Relaxed point defects in Ba2HfO4 (I4/mmm)

Each is one defect in a periodic cell, named by the atoms that it adds and removes. Nearby atoms may have rearranged, and its site needn't be the most stable one. Unless it was free, the lattice is the bulk crystal's, which may come from another functional.

Ba in place of one O atom (Ba19Hf9O35, charge -1, atomic moments summing to 0.5 μB), loosely relaxed in r2SCAN:
63
Lattice="-6.2493 -6.2493 -6.7413 -6.2493 6.2493 -6.7413 6.2493 -6.2493 -6.7413" pbc="T T T"
O -6.212 -6.136 -18.106
O -4.311 -8.04 -15.542
O -4.1 -4.167 -15.525
Ba -2.02 -6.263 -15.431
Ba -6.223 -6.206 -15.403
Ba -10.366 -2.112 -15.438
Ba -6.224 -2.128 -15.4
Ba -2.017 -2.075 -15.428
Hf -4.13 -8.344 -13.512
O -2.025 -8.344 -13.495
O -6.195 -4.167 -13.533
O -4.116 -6.252 -13.373
O 0.054 -6.244 -13.383
Hf -8.304 -4.168 -13.377
Hf -4.122 -4.168 -13.439
O -2.03 -4.165 -13.445
O -8.317 -2.067 -13.4
O -4.119 -2.083 -13.369
O 0.056 -2.088 -13.385
Hf -12.442 -0.044 -13.431
Hf -8.267 -0.007 -13.433
O -6.219 0.023 -13.417
Hf 0.064 -4.166 -13.331
Ba -2.07 -10.415 -11.458
Ba -2.097 -6.245 -11.462
Ba -2.098 -2.09 -11.461
Ba -10.366 -1.605 -11.494
O 0.038 -8.438 -11.364
Ba -6.222 -6.24 -11.412
O -7.95 -4.177 -11.398
Ba -6.228 -2.101 -11.409
O -8.273 0.09 -11.352
O -4.087 0.132 -11.412
O -4.113 -4.168 -11.347
O -0.166 -4.161 -11.271
Ba 2.373 -4.178 -9.972
O 1.953 -6.555 -8.798
O -6.032 -6.359 -8.76
O -2.059 -6.283 -8.779
O -2.06 -2.053 -8.78
O -6.027 -1.974 -8.76
Ba -4.063 -4.166 -8.705
Ba -4.116 0.027 -8.698
O -6.089 2.082 -8.701
O -2.143 2.081 -8.746
Ba -0.363 -4.169 -8.623
Ba -7.594 -4.166 -8.529
O 2.09 -4.167 -7.019
Hf 2.12 -6.241 -6.768
O 4.226 -6.24 -6.753
O -4.114 -6.171 -6.685
O -2.062 -4.166 -6.707
O -4.114 -2.159 -6.681
Hf -2.018 -2.077 -6.693
O 0.029 -2.108 -6.674
Hf -6.194 -2.041 -6.691
O -2.069 -0.019 -6.664
O -4.111 2.082 -6.383
Ba -4.113 -4.168 -4.712
Ba 0.063 -4.166 -4.679
O 2.159 -2.211 -4.672
Ba -4.12 -0.462 -4.749
O -2.029 -2.169 -4.609

Ba in place of one Hf atom (Ba19Hf8O36, charge -2), loosely relaxed in r2SCAN:
63
Lattice="-6.2493 -6.2493 -6.7413 -6.2493 6.2493 -6.7413 6.2493 -6.2493 -6.7413" pbc="T T T"
Ba -6.086 -6.36 -19.829
O -4.15 -8.324 -15.567
O -4.15 -4.185 -15.579
Ba -2.078 -6.258 -15.494
O -8.381 -4.062 -15.54
Ba -10.371 -2.108 -15.525
Ba -6.227 -2.06 -15.477
Ba -2.032 -1.95 -15.467
Ba -1.964 -10.515 -15.399
Ba -6.198 -6.252 -15.309
Hf -4.135 -8.347 -13.486
O -2.079 -8.298 -13.454
Hf 0.005 -8.282 -13.47
O -4.095 -6.248 -13.465
Hf -8.315 -4.163 -13.504
O -6.237 -4.163 -13.465
Hf -4.129 -4.153 -13.502
O -2.076 -4.188 -13.481
O -4.202 -2.092 -13.489
Hf -4.198 0.005 -13.475
O -8.287 -2.092 -13.45
O -6.253 0.006 -13.357
O -0.004 -6.245 -13.313
Ba -6.22 -6.25 -11.572
Ba -2.068 -6.241 -11.486
Ba -6.222 -2.104 -11.498
O 0.046 -8.33 -11.355
O -8.39 -4.105 -11.383
O -4.174 -4.141 -11.406
O 0.03 -3.981 -11.43
Ba -2.15 -2.082 -11.43
O -8.588 -0.015 -11.428
O -4.22 -0.019 -11.375
O -0.698 -0.001 -10.796
O -1.702 -6.252 -8.903
O -6.227 1.705 -8.895
O 1.949 -6.235 -8.845
O -2.153 -2.216 -8.803
O -6.243 -1.952 -8.835
Ba -4.249 -4.158 -8.738
Ba 0.008 -4.177 -8.746
Ba -4.132 -0.017 -8.748
O -3.895 -6.249 -7.318
O -6.193 3.92 -7.238
O 4 -6.253 -6.832
Hf -2.041 -6.248 -6.763
O -6.182 -3.981 -6.771
Hf -2.076 -2.103 -6.766
Hf -6.238 2.036 -6.788
O -2.049 -4.165 -6.69
O 2.051 -4.155 -6.72
O 0.006 -2.099 -6.742
O -4.145 -1.999 -6.722
O -2.046 -0.004 -6.748
O -4.138 2.007 -6.726
Ba -4.141 -0.005 -4.754
Ba 0.021 -4.163 -4.747
Ba 4.153 -4.188 -4.722
Ba -4.097 -4.018 -4.723
O -2.155 -2.135 -4.651
O 2.053 -2.079 -4.662
Ba -4.026 3.988 -4.682
O -0.216 0.135 -2.418

Ba in place of one Hf atom (Ba19Hf8O36, charge -1, atomic moments summing to 0.9 μB), loosely relaxed in r2SCAN:
63
Lattice="-6.2493 -6.2493 -6.7413 -6.2493 6.2493 -6.7413 6.2493 -6.2493 -6.7413" pbc="T T T"
Ba -6.049 -6.342 -19.908
O -4.163 -4.174 -15.567
Ba -2.096 -6.259 -15.503
O -8.343 -4.126 -15.549
Ba -6.229 -2.071 -15.469
Ba -2.017 -10.473 -15.386
Ba -2.076 -1.993 -15.444
Ba -6.205 -6.25 -15.291
Hf -4.146 -8.344 -13.48
O -2.089 -8.287 -13.453
Hf -0.001 -8.274 -13.473
O -4.134 -6.248 -13.46
Hf -8.317 -4.168 -13.493
Hf -4.141 -4.155 -13.489
O -2.086 -4.197 -13.481
O -8.292 -2.096 -13.462
O -4.202 -2.092 -13.478
Hf -4.195 0.004 -13.465
O -6.24 -4.175 -13.442
O -0.009 -6.242 -13.32
O -6.259 0.006 -13.343
Ba -6.22 -6.253 -11.552
Ba -2.085 -10.411 -11.489
Ba -2.072 -6.237 -11.479
Ba -6.231 -2.105 -11.497
Ba -2.139 -2.111 -11.464
O -8.649 -0.009 -11.456
O 0.031 -8.332 -11.357
O -8.375 -4.12 -11.372
O -4.174 -4.135 -11.391
O 0.02 -3.987 -11.428
O -4.185 -0.019 -11.37
O -0.474 -0.01 -10.884
O -1.715 -6.247 -8.891
O -6.244 1.716 -8.896
O 1.949 -6.237 -8.831
O -2.12 -2.157 -8.811
O 2.093 -2.092 -8.82
O -6.253 -1.948 -8.839
Ba -4.101 4.077 -8.787
Ba 0.013 -4.167 -8.74
Ba -4.207 -4.097 -8.741
Ba -4.148 -0.012 -8.737
O -3.902 -6.262 -7.398
O -6.209 3.921 -7.236
O 4.018 -6.253 -6.813
Hf -2.039 -6.249 -6.769
O -6.21 -3.973 -6.793
Hf -2.077 -2.095 -6.754
Hf -6.246 2.034 -6.785
O -2.063 -4.162 -6.71
O 2.057 -4.156 -6.712
O 0.003 -2.087 -6.726
O -4.147 -2.003 -6.726
O -2.042 -0.004 -6.716
O -4.14 2.012 -6.731
Ba 0.016 -4.156 -4.748
Ba -4.111 -4.015 -4.716
O 2.057 -2.088 -4.655
Ba -4.157 0.001 -4.744
Ba -4.038 3.987 -4.681
O -2.14 -2.127 -4.641
O -0.199 0.11 -2.374

Hf in place of one O atom (Ba18Hf10O35, charge +2), relaxed in r2SCAN:
63
Lattice="-6.2493 -6.2493 -6.7413 -6.2493 6.2493 -6.7413 6.2493 -6.2493 -6.7413" pbc="T T T"
O -4.083 -8.388 -15.581
O -4.082 -4.114 -15.581
Ba -2.063 -10.362 -15.508
Ba -5.969 -6.249 -15.451
Ba -2.066 -6.249 -15.515
Ba -6.127 -2.053 -15.478
Ba -2.064 -2.137 -15.508
O -8.32 -2.113 -13.696
O -6.245 -4.114 -13.596
O -0.038 -10.405 -13.465
Hf -4.173 -8.323 -13.513
O -2.071 -8.234 -13.507
O -4.179 -6.25 -13.537
O -2.071 -4.265 -13.508
Hf -4.173 -4.176 -13.513
O -0.039 -2.094 -13.467
O -6.175 0 -13.477
O -4.094 -2.086 -13.428
O -10.444 0 -13.388
Hf -4.081 0 -13.371
Hf -0.03 0 -13.389
O -2.012 0 -12.809
Ba -2.065 -9.911 -11.563
Ba -2.066 -2.587 -11.564
Ba -2.072 -6.248 -11.523
O -8.301 -4.108 -11.49
Ba -6.261 -2.099 -11.532
O -8.269 0.002 -11.477
O -4.238 -8.224 -11.41
O 0.07 -8.232 -11.419
O -4.24 -4.272 -11.411
O 0.073 -4.265 -11.42
O -4.077 -0.006 -11.247
Hf -1.935 0.002 -10.499
O -2.123 -1.531 -8.997
O -2.121 1.528 -8.996
O -2.101 -6.252 -8.878
O -6.275 -2.113 -8.853
O -6.277 2.109 -8.854
O 2.349 -6.249 -8.689
Ba -4.255 -4.22 -8.719
Ba 0.124 -4.197 -8.737
Ba -4.407 0 -8.656
Ba -4.255 4.221 -8.719
O -2.071 -4.137 -6.957
O 0.005 -2.135 -6.854
Hf -2.061 -6.249 -6.809
Hf -6.224 -2.071 -6.776
O -4.149 -2.108 -6.827
Hf -2.069 -2.031 -6.8
O -6.236 0 -6.77
Hf -2.069 2.031 -6.798
Hf -6.224 2.071 -6.777
O -4.148 2.108 -6.829
O 2.155 -4.165 -6.683
O -2.072 0 -6.594
Ba -4.111 -4.104 -4.785
Ba -0.014 -4.148 -4.791
Ba 0 0 -4.765
Ba -4.111 4.104 -4.785
O -2.052 -2.142 -4.75
Ba -4.146 0 -4.742
O -0.158 0.001 -1.946

Hf in place of one O atom (Ba18Hf10O35, charge +4), loosely relaxed in r2SCAN:
63
Lattice="-6.2493 -6.2493 -6.7413 -6.2493 6.2493 -6.7413 6.2493 -6.2493 -6.7413" pbc="T T T"
O -4.119 -8.367 -15.588
O -4.12 -4.134 -15.587
Ba -2.066 -10.337 -15.527
Ba -2.083 -6.249 -15.517
Ba -2.066 -2.162 -15.525
Ba -6.149 -2.041 -15.462
Ba -5.985 -6.252 -15.338
O -8.317 -2.119 -13.66
O -6.256 -4.139 -13.605
Hf -4.171 -8.322 -13.524
O -2.065 -8.238 -13.548
O -4.165 -6.249 -13.495
O 0.011 -6.25 -13.466
O -2.065 -4.26 -13.548
Hf -4.17 -4.176 -13.522
O -6.169 0 -13.454
Hf -0.046 0 -13.473
O -0.033 -10.421 -13.436
O -4.083 -2.082 -13.438
O -0.032 -2.077 -13.435
O -10.462 0 -13.414
Hf -4.08 0 -13.429
O -2.037 -0.002 -12.857
Ba -2.04 -9.875 -11.619
Ba -2.041 -2.623 -11.614
Ba -6.199 -6.25 -11.467
Ba -2.076 -6.246 -11.519
O -8.306 -4.098 -11.465
Ba -10.359 -2.099 -11.519
Ba -6.23 -2.075 -11.509
O -8.296 0.002 -11.471
O -4.2 -8.265 -11.427
O 0.063 -8.267 -11.422
O -4.203 -4.232 -11.426
O 0.066 -4.231 -11.423
O -4.041 0.004 -11.208
Hf -2.149 -0.003 -10.43
O -2.103 -1.511 -9.184
O -2.105 1.508 -9.185
O -2.082 -6.252 -8.86
O -6.249 -2.119 -8.837
O -6.248 2.115 -8.837
O 2.3 -6.249 -8.707
Ba -4.212 -4.19 -8.729
Ba 0.098 -4.207 -8.721
Ba -4.214 4.19 -8.73
Ba -4.47 -0.003 -8.58
O -2.068 -4.131 -6.917
O -0.007 -2.111 -6.862
Hf -2.061 -6.249 -6.797
Hf -6.213 -2.074 -6.773
O -4.128 -2.096 -6.835
Hf -6.213 2.074 -6.773
O -4.129 2.095 -6.837
O 2.168 -4.167 -6.698
Hf -2.066 -2.053 -6.69
Hf -2.067 2.053 -6.692
O -2.051 0 -6.644
Ba -4.113 -4.15 -4.777
Ba 0.022 -4.173 -4.768
O -2.057 -2.151 -4.722
Ba -4.178 -0.001 -4.712
O -0.142 0.001 -1.976

Hf in place of one O atom (Ba18Hf10O35, charge +6), loosely relaxed in r2SCAN:
63
Lattice="-6.2493 -6.2493 -6.7413 -6.2493 6.2493 -6.7413 6.2493 -6.2493 -6.7413" pbc="T T T"
O -6.317 -6.118 -18.054
Ba -2.116 -10.351 -15.56
O -4.13 -8.302 -15.633
Ba -2.088 -6.2 -15.574
O -4.08 -4.078 -15.617
Ba -2.091 -2.12 -15.559
Ba -10.405 -2.008 -15.503
Ba -6.152 -2.02 -15.522
Ba -5.96 -6.197 -15.366
O -8.313 -2.09 -13.684
Hf -4.202 -8.275 -13.601
O -2.032 -8.265 -13.598
O -2.037 -4.242 -13.598
O -6.235 -4.098 -13.607
Hf -4.152 -4.135 -13.566
O -4.131 -6.208 -13.538
Hf -8.305 -4.163 -13.476
O -0.049 -2.067 -13.531
O -4.04 -2.04 -13.455
Hf -0.005 -0.141 -13.443
O -1.99 0.264 -13.043
Ba -2.252 -9.746 -11.582
O 0.073 -8.634 -11.603
Ba -2.113 -6.202 -11.551
Ba -2.084 -2.647 -11.614
O -4.223 -8.166 -11.467
Ba -6.199 -6.2 -11.479
O -4.125 -4.235 -11.467
O 0.082 -4.185 -11.491
O -8.349 -4.086 -11.506
Ba -10.333 -2.059 -11.521
Ba -6.223 -2.062 -11.518
O -8.282 -0.023 -11.5
O -3.895 0.03 -11.269
Hf -1.986 0.083 -10.592
O -2 -1.401 -9.32
O -2.046 1.532 -9.253
O -2.051 -6.266 -8.895
O -6.222 2.095 -8.883
O 2.264 -6.243 -8.758
Ba -4.15 -4.201 -8.793
Ba 0.089 -4.168 -8.76
O -6.223 -2.375 -8.784
O -6.332 -5.947 -8.635
Ba -4.342 0.025 -8.637
O -2.02 -4.108 -6.931
O -4.135 -2.15 -6.889
O -0.012 -2.042 -6.89
O -4.117 2.143 -6.91
Hf -2.025 -6.217 -6.82
Hf -6.203 -1.901 -6.819
Hf -6.196 2.091 -6.837
O 0.096 -6.229 -6.728
Hf 2.171 -6.204 -6.739
O -4.221 -6.13 -6.708
O 2.1 -4.11 -6.737
Hf -2.061 -2.028 -6.7
O -6.193 0.026 -6.746
O -2.103 0.027 -6.702
Ba -4.075 -4.157 -4.762
Ba 0.017 -4.134 -4.805
O -2.057 -2.108 -4.743
Ba -4.111 0.071 -4.733

Hf in place of one O atom (Ba18Hf10O35, charge -2, atomic moments summing to 1.2 μB), loosely relaxed in r2SCAN:
63
Lattice="-6.2493 -6.2493 -6.7413 -6.2493 6.2493 -6.7413 6.2493 -6.2493 -6.7413" pbc="T T T"
Hf -6.15 -6.178 -20.1
O -8.325 -4.166 -15.61
O -4.314 -8.1 -15.543
O -4.17 -4.167 -15.528
Ba -10.422 -2.027 -15.461
Ba -2.031 -6.357 -15.428
Ba -6.232 -6.232 -15.42
Ba -6.232 -2.102 -15.42
Ba -2.031 -1.976 -15.428
O -2.04 -8.601 -13.684
Hf -4.161 -8.325 -13.452
O -0.027 -6.26 -13.461
O -6.229 -4.165 -13.473
Hf -4.127 -4.166 -13.457
O -2.059 -4.167 -13.464
O -8.349 -2.088 -13.485
O -0.026 -2.075 -13.462
Hf -4.16 -0.008 -13.452
Hf 0.099 -8.406 -13.358
O -4.055 -6.254 -13.406
O -4.052 -2.078 -13.405
O -6.222 -0.058 -13.382
Hf -8.278 -0.038 -13.396
O -10.345 0.01 -13.341
Ba -2.064 -6.236 -11.456
Ba -2.06 -2.101 -11.454
Ba -10.48 -1.994 -11.544
O -4.029 -8.34 -11.394
O -4.111 -4.167 -11.392
O 0.028 -4.165 -11.365
O -4.03 0.01 -11.394
O -0.041 -8.286 -11.302
Ba -6.302 -6.084 -11.341
Ba -6.304 -2.252 -11.338
O -8.297 -0.051 -11.322
O -0.041 -0.047 -11.302
Ba 2.977 -4.166 -9.322
O 1.935 -6.483 -8.803
O -2.044 -6.273 -8.758
O -2.042 -2.063 -8.758
O -6.238 2.08 -8.827
O -6.058 -6.235 -8.718
Ba -3.973 -4.167 -8.746
Ba -0.25 -4.168 -8.716
O -6.055 -2.105 -8.715
Ba -4.173 -0.059 -8.721
Hf -7.059 -4.17 -8.204
O 4.208 -5.973 -6.951
O 1.876 -4.166 -6.788
Hf -6.249 2.082 -6.751
O -4.183 2.081 -6.802
Hf -2.099 2.082 -6.802
Hf -2.028 -2.047 -6.655
O -2.098 0.004 -6.744
O -1.993 -4.167 -6.638
O -4.094 -2.095 -6.599
O 0.027 -2.026 -6.639
Ba -4.229 -0.09 -4.804
O -2.146 2.081 -4.806
Ba 0.031 -4.169 -4.703
Ba 4.145 -4.167 -4.748
Ba -4.017 -4.167 -4.649
O -2.046 -2.033 -4.58

Hf in place of one O atom (Ba18Hf10O35, charge -4), loosely relaxed in r2SCAN:
63
Lattice="-6.2493 -6.2493 -6.7413 -6.2493 6.2493 -6.7413 6.2493 -6.2493 -6.7413" pbc="T T T"
Ba -2.065 -6.25 -15.511
O -4.092 -4.056 -15.547
Ba -10.354 -2.079 -15.489
Ba -6.261 -2.138 -15.509
O -8.417 -3.97 -15.414
Ba -2.077 -2.059 -15.436
O -4.11 -6.25 -13.557
Hf -4.159 -8.329 -13.501
O -2.071 -8.336 -13.478
Hf -4.159 -4.171 -13.5
O -2.072 -4.164 -13.478
O -6.241 -4.123 -13.466
Hf -8.29 -0.001 -13.472
Hf -8.342 -4.152 -13.404
O -8.307 -2.067 -13.401
O -4.162 -2.083 -13.434
Hf -4.139 -0.001 -13.426
O -2.039 0.001 -13.402
Ba -6.229 -6.251 -11.521
Ba -2.038 -6.249 -11.519
Ba -6.248 -2.067 -11.472
O -4.232 -8.177 -11.411
O 0.023 -8.223 -11.429
O -4.237 -4.322 -11.411
O 0.021 -4.271 -11.43
O -8.274 0 -11.401
O -4.494 0.002 -11.404
Hf -0.898 0.014 -11.284
Ba -2.316 -2.316 -11.24
O -2.038 -6.253 -8.861
O -6.257 -1.948 -8.879
O -6.256 1.949 -8.88
O 2.173 -6.25 -8.804
Ba -0.011 -4.111 -8.768
O 2.155 -2.195 -8.805
Ba -4.072 -0.001 -8.795
Ba -4.106 -4.169 -8.75
Ba 4.173 -4.192 -8.694
O -2.164 -2.284 -8.672
Ba -0.053 -0.003 -8.641
O -6.1 -4.095 -7.063
O -6.104 4.096 -7.061
O -4.094 -6.252 -6.867
Hf -6.149 -6.249 -6.892
O 0.021 -6.249 -6.859
Hf -6.234 -2.082 -6.788
O -6.273 0 -6.784
Hf -6.234 2.082 -6.789
O -2.06 -4.185 -6.66
O 2.088 -4.167 -6.692
Hf -2.092 -2.1 -6.663
O 0.009 -2.129 -6.723
O -4.159 -2.02 -6.702
O -2.086 -0.001 -6.706
O -4.16 2.021 -6.701
Ba -4.247 -4.155 -4.721
Ba -0.001 -4.184 -4.731
Ba -4.187 0.001 -4.748
Ba -4.249 4.155 -4.719
O -2.053 -2.024 -4.586
O -2.055 2.024 -4.586
Ba 3.932 -3.937 -4.499
O -0.109 0.003 -2.236

Hf in place of one O atom (Ba18Hf10O35, charge +3, atomic moments summing to 0.7 μB), loosely relaxed in r2SCAN:
63
Lattice="-6.2493 -6.2493 -6.7413 -6.2493 6.2493 -6.7413 6.2493 -6.2493 -6.7413" pbc="T T T"
O -4.1 -8.378 -15.586
O -4.1 -4.122 -15.586
Ba -2.066 -10.349 -15.514
Ba -2.071 -6.249 -15.516
Ba -2.066 -2.15 -15.515
Ba -6.133 -2.042 -15.469
Ba -5.968 -6.249 -15.396
O -8.316 -2.116 -13.684
O -6.249 -4.13 -13.608
Hf -4.171 -8.324 -13.518
O -2.069 -8.241 -13.526
O -4.166 -6.249 -13.52
O -2.069 -4.258 -13.527
Hf -4.171 -4.175 -13.518
O -6.165 0 -13.454
O -0.034 -10.414 -13.447
O -4.089 -2.083 -13.426
O -0.033 -2.085 -13.45
O -10.448 0 -13.41
Hf -4.072 0 -13.4
Hf -0.039 0 -13.441
O -2.019 -0.001 -12.848
Ba -2.06 -9.89 -11.582
Ba -2.058 -2.608 -11.583
Ba -6.228 -6.249 -11.496
Ba -2.072 -6.249 -11.523
O -8.302 -4.102 -11.485
Ba -10.358 -2.123 -11.529
Ba -6.253 -2.095 -11.525
O -8.285 0.002 -11.477
O 0.059 -8.251 -11.42
O -4.23 -8.248 -11.421
O -4.231 -4.248 -11.42
O 0.061 -4.247 -11.421
O -4.018 0.002 -11.219
Hf -2.042 -0.001 -10.437
O -2.124 -1.52 -9.057
O -2.125 1.518 -9.057
O -2.083 -6.251 -8.873
O -6.266 -2.118 -8.846
O -6.267 2.114 -8.847
O 2.326 -6.249 -8.695
Ba -4.238 -4.211 -8.723
Ba 0.118 -4.208 -8.728
Ba -4.236 4.21 -8.724
Ba -4.449 -0.001 -8.617
O -2.066 -4.134 -6.945
O 0.001 -2.119 -6.867
Hf -2.061 -6.249 -6.807
Hf -6.22 -2.075 -6.773
O -4.142 -2.102 -6.83
Hf -2.069 -2.038 -6.757
Hf -2.069 2.038 -6.756
Hf -6.22 2.074 -6.774
O -4.142 2.101 -6.831
O 2.161 -4.166 -6.685
O -6.243 -0.001 -6.745
O -2.064 0 -6.61
Ba -0.004 -4.154 -4.784
Ba -4.107 -4.127 -4.788
O -2.053 -2.147 -4.745
Ba -4.16 0 -4.733
O -0.149 0 -1.969

Hf in place of one O atom (Ba18Hf10O35, charge +5, atomic moments summing to 0.4 μB), loosely relaxed in r2SCAN:
63
Lattice="-6.2493 -6.2493 -6.7413 -6.2493 6.2493 -6.7413 6.2493 -6.2493 -6.7413" pbc="T T T"
O -6.345 -6.134 -18.033
O -4.133 -8.319 -15.628
Ba -2.08 -6.207 -15.571
O -4.106 -4.095 -15.623
Ba -2.079 -2.119 -15.555
Ba -2.069 -10.34 -15.544
Ba -10.415 -2.024 -15.511
Ba -6.15 -2.012 -15.5
Ba -5.974 -6.212 -15.364
O -8.309 -2.092 -13.683
Hf -4.175 -8.285 -13.581
O -2.035 -8.224 -13.617
O -2.043 -4.239 -13.606
O -6.241 -4.115 -13.617
Hf -4.159 -4.145 -13.571
O -4.142 -6.216 -13.531
Hf -8.302 -4.164 -13.456
O -4.065 -2.052 -13.464
O -0.035 -2.053 -13.477
Hf -0.011 -0.073 -13.468
O -2.026 0.128 -13.014
Ba -2.092 -9.779 -11.656
Ba -2.086 -6.212 -11.553
Ba -2.08 -2.656 -11.625
O 0.085 -8.346 -11.508
O -4.171 -8.211 -11.468
Ba -6.185 -6.209 -11.488
O -4.154 -4.226 -11.467
O 0.075 -4.204 -11.479
O -8.319 -4.074 -11.494
Ba -10.346 -2.057 -11.525
Ba -6.221 -2.056 -11.534
O -8.293 -0.003 -11.497
O -3.946 0.023 -11.262
Hf -2.023 0.058 -10.598
O -2.019 -1.423 -9.31
O -2.058 1.526 -9.284
O -2.052 -6.252 -8.891
O -6.221 2.133 -8.881
O 2.268 -6.234 -8.758
Ba -4.195 -4.188 -8.766
Ba 0.096 -4.175 -8.757
O -6.209 -2.205 -8.848
O -6.356 -6.107 -8.71
Ba -4.35 0.035 -8.624
O -2.038 -4.104 -6.937
O -4.124 -2.118 -6.883
O 0 -2.06 -6.875
O -4.114 2.138 -6.891
Hf -2.041 -6.217 -6.819
Hf -6.193 -1.946 -6.827
O -6.204 0.029 -6.773
Hf -6.193 2.102 -6.833
O -4.205 -6.176 -6.72
O 0.087 -6.219 -6.724
Hf 2.165 -6.215 -6.738
O 2.14 -4.123 -6.739
Hf -2.054 -2.029 -6.695
O -2.082 0.026 -6.695
Ba -4.133 -4.142 -4.789
Ba 0.033 -4.139 -4.801
O -2.054 -2.118 -4.741
Ba -4.142 0.05 -4.731

Hf in place of one O atom (Ba18Hf10O35, charge -1, atomic moments summing to 0.6 μB), loosely relaxed in r2SCAN:
63
Lattice="-6.2493 -6.2493 -6.7413 -6.2493 6.2493 -6.7413 6.2493 -6.2493 -6.7413" pbc="T T T"
Hf -6.159 -6.239 -20.112
O -6.222 -6.175 -18.068
O -4.296 -8.121 -15.545
O -4.09 -4.168 -15.536
Ba -10.416 -2.038 -15.468
Ba -2.046 -6.336 -15.425
Ba -6.222 -6.241 -15.425
Ba -6.223 -2.093 -15.424
Ba -2.047 -1.998 -15.425
O -2.038 -8.548 -13.618
Hf -4.16 -8.33 -13.451
O -6.217 -4.166 -13.52
Hf -4.129 -4.167 -13.46
Hf 0.007 -4.167 -13.471
O -8.34 -2.086 -13.495
Hf 0.091 -8.343 -13.368
O -4.075 -6.254 -13.405
O -0.034 -6.25 -13.438
O -2.054 -4.167 -13.412
O -4.071 -2.079 -13.403
O -0.034 -2.083 -13.44
O -10.35 0 -13.378
Hf -8.28 -0.033 -13.408
O -6.224 -0.048 -13.389
Hf -4.16 -0.005 -13.45
Ba -10.446 -1.988 -11.556
Ba -2.091 -6.233 -11.456
Ba -2.087 -2.105 -11.454
O -4.046 -8.348 -11.386
Ba -6.299 -6.099 -11.351
O -4.13 -4.168 -11.385
O -4.045 0.018 -11.387
O 0.028 -8.404 -11.324
O 0.093 -4.163 -11.337
Ba -6.301 -2.238 -11.348
O -8.311 -0.035 -11.329
Ba 3.002 -4.167 -9.373
O -2.095 2.085 -8.881
O 1.954 -6.463 -8.803
O -2.034 -6.253 -8.773
O -2.033 -2.084 -8.772
O -6.256 2.081 -8.804
O -6.112 -6.233 -8.717
Ba -4.027 -4.167 -8.737
Ba -0.23 -4.168 -8.671
O -6.106 -2.102 -8.714
Ba -4.168 -0.049 -8.728
Hf -7.177 -4.165 -8.102
O 4.209 -6.025 -6.883
O 1.888 -4.167 -6.797
O -2.09 0.001 -6.757
O -4.172 2.082 -6.795
Hf -2.091 2.082 -6.818
Hf -2.03 -2.053 -6.667
O -2.012 -4.168 -6.643
O -4.1 -2.084 -6.634
O 0.025 -2.037 -6.648
Ba -4.197 -0.096 -4.816
O -2.086 2.079 -4.816
Ba -4.063 -4.167 -4.677
Ba 0.032 -4.169 -4.707
Ba 4.154 -4.167 -4.741
O -2.06 -2.049 -4.588

Hf in place of one O atom (Ba18Hf10O35, charge -3, atomic moments summing to 0.8 μB), loosely relaxed in r2SCAN:
63
Lattice="-6.2493 -6.2493 -6.7413 -6.2493 6.2493 -6.7413 6.2493 -6.2493 -6.7413" pbc="T T T"
Ba -2.068 -6.254 -15.509
O -4.082 -4.054 -15.544
Ba -10.342 -2.096 -15.483
Ba -6.248 -2.131 -15.503
O -8.447 -3.991 -15.426
Ba -2.091 -2.071 -15.442
O -4.119 -6.248 -13.556
Hf -4.165 -8.326 -13.503
O -2.076 -8.338 -13.463
Hf -4.159 -4.169 -13.501
O -2.072 -4.159 -13.47
O -6.243 -4.126 -13.472
Hf -8.344 -4.153 -13.408
O -8.307 -2.068 -13.417
O -4.157 -2.079 -13.427
Hf -4.133 0.003 -13.422
O -2.015 0.004 -13.392
Ba -6.227 -6.248 -11.539
Ba -2.046 -6.239 -11.521
Ba -6.255 -2.066 -11.477
O -4.228 -8.188 -11.407
O 0.006 -8.223 -11.42
O -4.22 -4.309 -11.407
O 0.011 -4.271 -11.431
O -8.289 0.006 -11.41
O -4.472 0.008 -11.392
Ba -2.331 -10.159 -11.256
Ba -2.329 -2.295 -11.251
Hf -0.849 0.018 -11.299
O -2.025 -6.252 -8.866
O -6.252 -2.012 -8.86
O -6.247 1.972 -8.872
O 2.176 -6.25 -8.796
Ba -0.004 -4.115 -8.77
O 2.163 -2.191 -8.803
Ba -4.088 -0.005 -8.776
Ba -4.113 -4.153 -8.738
Ba 4.163 -4.181 -8.697
O -2.188 -2.26 -8.686
Ba -0.037 0.006 -8.649
Hf -6.13 -6.271 -6.971
O -6.131 -4.141 -6.957
O -6.118 4.118 -7.022
O -4.094 -6.26 -6.91
O 0.027 -6.247 -6.846
Hf -6.24 -2.086 -6.768
O -6.268 -0.006 -6.792
Hf -6.236 2.076 -6.781
Hf -2.033 -6.251 -6.747
O -2.066 -4.184 -6.68
O 2.094 -4.167 -6.686
Hf -2.094 -2.098 -6.669
O 0.005 -2.127 -6.731
O -4.167 -2.042 -6.692
O -2.091 -0.002 -6.702
O -4.165 2.033 -6.695
Ba -0.014 -4.187 -4.742
Ba -4.214 -4.148 -4.72
Ba -4.186 0.003 -4.742
Ba -4.228 4.154 -4.716
O -2.055 -2.053 -4.593
O -2.058 2.044 -4.593
O -0.12 0.014 -2.261
